Relaxed structures: Pm-3m Sr3BiN(110) on Fd-3m Si(100)

3 cells of Sr3BiN(110) on 8 of Si(100), with [1-10] along [011]; the film is strained by +4.3% and −1.7% in the plane and −0.4% along its normal. The learned potential PET-MAD placed the film on the substrate, for up to three pairs of terminations. DFT then relaxed up to 6 Å on each side of the interface, with the rest of the substrate held and the rest of the film rigid, and the same atoms of each slab alone.

The interface (18 Bi, 16 H, 18 N, 136 Si and 54 Sr atoms), relaxed in r2SCAN+rVV10:
242
Lattice="7.6806 0 0 0 15.3612 0 0 0 60.48" pbc="T T F"
H 1.923 1.659 7.61
H 5.763 1.659 7.61
H 1.923 5.5 7.61
H 5.763 5.5 7.61
H 1.923 9.34 7.61
H 5.763 9.34 7.61
H 1.923 13.18 7.61
H 5.763 13.18 7.61
H 1.915 3.691 8.76
H 5.755 3.691 8.76
H 1.915 7.531 8.76
H 5.755 7.531 8.76
H 1.915 11.371 8.76
H 5.755 11.371 8.76
H 1.915 15.211 8.76
H 5.755 15.211 8.76
Si 1.92 2.223 8.984
Si 5.76 2.223 8.984
Si 1.92 6.063 8.984
Si 5.76 6.063 8.984
Si 1.92 9.904 8.984
Si 5.76 9.904 8.984
Si 1.92 13.744 8.984
Si 5.76 13.744 8.984
Si 3.839 1.895 10.275
Si 7.679 1.895 10.275
Si 3.839 5.736 10.275
Si 7.679 5.736 10.275
Si 3.839 9.576 10.275
Si 7.679 9.576 10.275
Si 3.839 13.416 10.275
Si 7.679 13.416 10.275
Si 0 3.818 11.632
Si 3.841 3.818 11.632
Si 0 7.658 11.632
Si 3.841 7.658 11.632
Si 0 11.498 11.632
Si 3.841 11.498 11.632
Si 0 15.339 11.632
Si 3.841 15.339 11.632
Si 1.92 0.002 12.988
Si 5.76 0.002 12.988
Si 1.92 3.842 12.988
Si 5.76 3.842 12.988
Si 1.92 7.683 12.988
Si 5.76 7.683 12.988
Si 1.92 11.523 12.988
Si 5.76 11.523 12.988
Si 1.92 1.92 14.342
Si 5.76 1.92 14.342
Si 1.92 5.76 14.342
Si 5.76 5.76 14.342
Si 1.92 9.601 14.342
Si 5.76 9.601 14.342
Si 1.92 13.441 14.342
Si 5.76 13.441 14.342
Si 0 1.92 15.7
Si 3.84 1.92 15.7
Si 0 5.76 15.7
Si 3.84 5.76 15.7
Si 0 9.601 15.7
Si 3.84 9.601 15.7
Si 0 13.441 15.7
Si 3.84 13.441 15.7
Si 0 0 17.058
Si 3.84 0 17.058
Si 0 3.84 17.058
Si 3.84 3.84 17.058
Si 0 7.681 17.058
Si 3.84 7.681 17.058
Si 0 11.521 17.058
Si 3.84 11.521 17.058
Si 1.92 0 18.415
Si 5.76 0 18.415
Si 1.92 3.84 18.415
Si 5.76 3.84 18.415
Si 1.92 7.681 18.415
Si 5.76 7.681 18.415
Si 1.92 11.521 18.415
Si 5.76 11.521 18.415
Si 1.92 1.92 19.773
Si 5.76 1.92 19.773
Si 1.92 5.76 19.773
Si 5.76 5.76 19.773
Si 1.92 9.601 19.773
Si 5.76 9.601 19.773
Si 1.92 13.441 19.773
Si 5.76 13.441 19.773
Si 0 1.92 21.131
Si 3.84 1.92 21.131
Si 0 5.76 21.131
Si 3.84 5.76 21.131
Si 0 9.601 21.131
Si 3.84 9.601 21.131
Si 0 13.441 21.131
Si 3.84 13.441 21.131
Si 0 0 22.489
Si 3.84 0 22.489
Si 0 3.84 22.489
Si 3.84 3.84 22.489
Si 0 7.681 22.489
Si 3.84 7.681 22.489
Si 0 11.521 22.489
Si 3.84 11.521 22.489
Si 1.92 0 23.846
Si 5.76 0 23.846
Si 1.92 3.84 23.846
Si 5.76 3.84 23.846
Si 1.92 7.681 23.846
Si 5.76 7.681 23.846
Si 1.92 11.521 23.846
Si 5.76 11.521 23.846
Si 1.92 1.92 25.204
Si 5.76 1.92 25.204
Si 1.92 5.76 25.204
Si 5.76 5.76 25.204
Si 1.92 9.601 25.204
Si 5.76 9.601 25.204
Si 1.92 13.441 25.204
Si 5.76 13.441 25.204
Si 0.003 1.918 26.561
Si 3.838 2.024 26.574
Si 3.838 5.652 26.574
Si 0.003 5.758 26.561
Si 3.853 9.535 26.56
Si 7.664 9.666 26.563
Si 7.664 13.372 26.563
Si 3.853 13.504 26.56
Si 7.613 7.738 27.848
Si 3.9 11.519 27.805
Si 7.613 15.299 27.848
Si 3.823 0.128 27.89
Si 0.073 3.837 27.924
Si 3.823 7.548 27.89
Si 7.613 11.519 28.047
Si 3.769 3.838 28.137
Si 2.018 11.518 29.129
Si 1.837 0.062 29.17
Si 1.837 7.61 29.17
Si 5.75 0.062 29.276
Si 5.873 3.838 29.271
Si 5.75 7.613 29.275
Si 5.625 11.518 29.456
Si 1.765 3.836 29.62
Si 2.442 9.512 30.322
Si 2.442 13.523 30.324
Si 4.88 9.469 30.544
Si 4.881 13.565 30.545
Si 6.389 1.941 30.6
Si 6.39 5.735 30.601
Si 0.985 1.652 30.816
Si 0.987 6.019 30.816
Sr 3.738 1.322 31.498
Sr 3.738 6.346 31.497
Sr 3.045 11.515 32.269
N 1.397 1.383 32.485
N 1.399 6.287 32.485
Sr 0.492 3.834 32.847
Sr 0.558 9.075 32.763
Sr 0.56 13.953 32.768
Bi 4.848 8.953 33.364
Bi 4.849 14.077 33.365
N 0.938 11.514 33.468
Bi 4.418 3.834 33.578
Sr 2.569 1.295 34.897
Sr 2.568 6.372 34.896
Sr 6.514 11.513 34.919
Sr 6.263 1.364 34.965
Sr 6.263 6.303 34.964
Sr 2.406 11.511 35.372
Bi 0.656 3.833 36.731
N 4.545 1.244 36.764
N 4.545 6.422 36.764
Bi 0.697 8.866 36.825
Bi 0.697 14.16 36.824
Sr 4.457 3.833 36.889
Sr 4.598 8.97 36.868
N 4.56 11.513 36.916
Sr 4.597 14.056 36.867
Sr 2.634 1.272 38.653
Sr 6.475 1.272 38.653
Sr 2.634 6.393 38.653
Sr 6.475 6.393 38.653
Sr 2.634 11.513 38.653
Sr 6.475 11.513 38.653
N 0.714 1.272 40.488
Sr 0.714 3.833 40.488
Bi 4.555 3.833 40.488
N 0.714 6.393 40.488
Sr 0.714 8.953 40.488
Bi 4.555 8.953 40.488
N 0.714 11.513 40.488
Sr 0.714 14.073 40.488
Bi 4.555 14.073 40.488
Sr 2.634 1.272 42.323
Sr 6.475 1.272 42.323
Sr 2.634 6.393 42.323
Sr 6.475 6.393 42.323
Sr 2.634 11.513 42.323
Sr 6.475 11.513 42.323
N 4.555 1.272 44.157
Bi 0.714 3.833 44.157
Sr 4.555 3.833 44.157
N 4.555 6.393 44.157
Bi 0.714 8.953 44.157
Sr 4.555 8.953 44.157
N 4.555 11.513 44.157
Bi 0.714 14.073 44.157
Sr 4.555 14.073 44.157
Sr 2.634 1.272 45.992
Sr 6.475 1.272 45.992
Sr 2.634 6.393 45.992
Sr 6.475 6.393 45.992
Sr 2.634 11.513 45.992
Sr 6.475 11.513 45.992
N 0.714 1.272 47.826
Sr 0.714 3.833 47.826
Bi 4.555 3.833 47.826
N 0.714 6.393 47.826
Sr 0.714 8.953 47.826
Bi 4.555 8.953 47.826
N 0.714 11.513 47.826
Sr 0.714 14.073 47.826
Bi 4.555 14.073 47.826
Sr 6.35 1.272 49.51
Sr 6.35 6.393 49.51
Sr 6.35 11.513 49.51
Sr 2.474 1.273 49.829
Sr 2.474 6.393 49.829
Sr 2.474 11.514 49.829
Bi 0.636 3.836 51.364
Bi 0.636 8.956 51.364
Bi 0.636 14.076 51.364
N 4.843 1.271 51.521
N 4.843 6.391 51.521
N 4.843 11.511 51.521
Sr 4.324 3.836 51.567
Sr 4.324 8.956 51.567
Sr 4.324 14.077 51.567
Sr 6.742 1.275 52.894
Sr 6.742 6.396 52.894
Sr 6.742 11.516 52.894

The strained slab of Pm-3m Sr3BiN(110) alone (18 Bi, 18 N and 54 Sr atoms), relaxed in r2SCAN+rVV10:
90
Lattice="7.6806 0 0 0 15.3612 0 0 0 34.56" pbc="T T F"
Sr 2.931 1.272 6.711
Sr 2.931 6.392 6.711
Sr 2.931 11.513 6.711
N 1.012 1.272 8.093
Sr 0.503 3.831 8.074
N 1.012 6.392 8.093
Sr 0.503 8.951 8.074
N 1.012 11.512 8.093
Sr 0.503 14.072 8.074
Bi 4.438 3.832 8.234
Bi 4.438 8.952 8.234
Bi 4.438 14.072 8.234
Sr 6.296 1.271 9.783
Sr 6.296 6.391 9.783
Sr 6.296 11.512 9.783
Sr 2.493 1.27 10.104
Sr 2.493 6.391 10.104
Sr 2.493 11.511 10.104
N 4.564 1.27 11.774
Bi 0.623 3.83 11.76
Sr 4.592 3.83 11.791
N 4.564 6.39 11.774
Bi 0.623 8.951 11.76
Sr 4.592 8.95 11.791
N 4.564 11.511 11.774
Bi 0.623 14.071 11.76
Sr 4.592 14.071 11.791
Sr 2.643 1.269 13.596
Sr 6.484 1.269 13.596
Sr 2.643 6.389 13.596
Sr 6.484 6.389 13.596
Sr 2.643 11.51 13.596
Sr 6.484 11.51 13.596
N 0.723 1.269 15.431
Sr 0.723 3.829 15.431
Bi 4.564 3.829 15.431
N 0.723 6.389 15.431
Sr 0.723 8.95 15.431
Bi 4.564 8.95 15.431
N 0.723 11.51 15.431
Sr 0.723 14.07 15.431
Bi 4.564 14.07 15.431
Sr 2.643 1.269 17.265
Sr 6.484 1.269 17.265
Sr 2.643 6.389 17.265
Sr 6.484 6.389 17.265
Sr 2.643 11.51 17.265
Sr 6.484 11.51 17.265
N 4.564 1.269 19.1
Bi 0.723 3.829 19.1
Sr 4.564 3.829 19.1
N 4.564 6.389 19.1
Bi 0.723 8.95 19.1
Sr 4.564 8.95 19.1
N 4.564 11.51 19.1
Bi 0.723 14.07 19.1
Sr 4.564 14.07 19.1
Sr 2.643 1.269 20.935
Sr 6.484 1.269 20.935
Sr 2.643 6.389 20.935
Sr 6.484 6.389 20.935
Sr 2.643 11.51 20.935
Sr 6.484 11.51 20.935
N 0.723 1.269 22.769
Sr 0.723 3.829 22.769
Bi 4.564 3.829 22.769
N 0.723 6.389 22.769
Sr 0.723 8.95 22.769
Bi 4.564 8.95 22.769
N 0.723 11.51 22.769
Sr 0.723 14.07 22.769
Bi 4.564 14.07 22.769
Sr 6.359 1.269 24.453
Sr 6.359 6.389 24.453
Sr 6.359 11.509 24.453
Sr 2.483 1.269 24.772
Sr 2.483 6.39 24.772
Sr 2.483 11.51 24.772
Bi 0.645 3.832 26.307
Bi 0.645 8.952 26.307
Bi 0.645 14.073 26.307
N 4.851 1.267 26.464
Sr 4.333 3.832 26.51
N 4.851 6.388 26.464
Sr 4.333 8.953 26.51
N 4.851 11.508 26.464
Sr 4.333 14.073 26.51
Sr 6.751 1.272 27.837
Sr 6.751 6.392 27.837
Sr 6.751 11.512 27.837
